Relaxed surfaces of VRh (I41/amd)

Miller indices refer to the conventional cell with roughly a = 3.8 Å, c = 7.5 Å. A slab's termination, or an adsorbate's site, needn't be the most stable one. Unless it was free, the lattice is the bulk crystal's, which may come from another functional.

A (001) slab (16 Rh and 16 V atoms), relaxed in r2SCAN:
32
Lattice="3.711 0 0 0 7.3758 0 0 0 28.4057" pbc="T T F"
V 1.855 3.582 7.241
V 1.855 7.27 7.241
Rh 0 1.78 7.364
Rh 0 5.468 7.364
V 0 0.02 9.196
V 0 3.708 9.196
Rh 1.855 1.88 9.29
Rh 1.855 5.568 9.29
V 0 1.85 11.222
Rh 1.855 3.681 11.242
V 0 5.538 11.222
Rh 1.855 7.369 11.242
V 1.855 1.839 13.21
Rh 0 3.68 13.21
V 1.855 5.526 13.21
Rh 0 7.368 13.21
V 1.855 0.005 15.195
Rh 0 1.852 15.196
V 1.855 3.693 15.195
Rh 0 5.539 15.196
Rh 1.855 1.851 17.163
V 0 3.681 17.183
Rh 1.855 5.539 17.163
V 0 7.369 17.183
Rh 1.855 3.652 19.115
Rh 1.855 7.34 19.115
V 0 1.824 19.209
V 0 5.512 19.209
Rh 0 0.064 21.042
Rh 0 3.752 21.042
V 1.855 1.949 21.165
V 1.855 5.637 21.165
